Relaxed structures: YMn6Ga2Sn4

In YMn6Ga2Sn4, one Sn atom in 12 (8-fold site) was replaced by Cd or Pb. All runs used one cell of 39 atoms, in which the atoms and the lattice relaxed.

YMn6Ga2Sn4 (P6/mmm), spin-polarized, relaxed in PBEsol:
{"group": "P6/mmm", "cell": {"a": 5.274, "c": 8.652}, "sites": [["Ga", "2c", "1/3", "2/3", 0], ["Mn", "6i", 0, 0.5, 0.2366], ["Sn", "2d", "1/3", "2/3", 0.5], ["Sn", "2e", 0, 0, 0.3327], ["Y", "1a", 0, 0, 0]]}

Cd substituting for Sn (8-fold site) in YMn6Ga2Sn4 (P6/mmm), 1 in 12, spin-polarized, relaxed in PBEsol:
{"group": "P6mm", "cell": {"a": 9.143, "c": 8.663}, "sites": [["Cd", "1a", 0, 0, 0.651], ["Ga", "6d", 0, 0.3345, 0.0015], ["Mn", "3c", 0, 0.5, 0.2393], ["Mn", "3c", 0, 0.5, 0.7636], ["Mn", "6e", 0.1675, 0.335, 0.2368], ["Mn", "6e", 0.1678, 0.3355, 0.7671], ["Sn", "1a", 0, 0, 0.3124], ["Sn", "2b", "1/3", "2/3", 0.3342], ["Sn", "2b", "1/3", "2/3", 0.6677], ["Sn", "6d", 0, 0.3307, 0.5022], ["Y", "1a", 0, 0, 0.9769], ["Y", "2b", "1/3", "2/3", 0.0009]]}

Pb substituting for Sn (8-fold site) in YMn6Ga2Sn4 (P6/mmm), 1 in 12, spin-polarized, relaxed in PBEsol:
{"group": "P6mm", "cell": {"a": 9.153, "c": 8.665}, "sites": [["Ga", "6d", 0, 0.3339, 0.9995], ["Mn", "3c", 0, 0.5, 0.2367], ["Mn", "3c", 0, 0.5, 0.763], ["Mn", "6e", 0.1667, 0.3334, 0.7633], ["Mn", "6e", 0.1687, 0.3373, 0.2354], ["Pb", "1a", 0, 0, 0.3344], ["Sn", "1a", 0, 0, 0.6709], ["Sn", "2b", "1/3", "2/3", 0.3334], ["Sn", "2b", "1/3", "2/3", 0.6679], ["Sn", "6d", 0, 0.334, 0.5003], ["Y", "1a", 0, 0, 0.0009], ["Y", "2b", "1/3", "2/3", 0.0005]]}
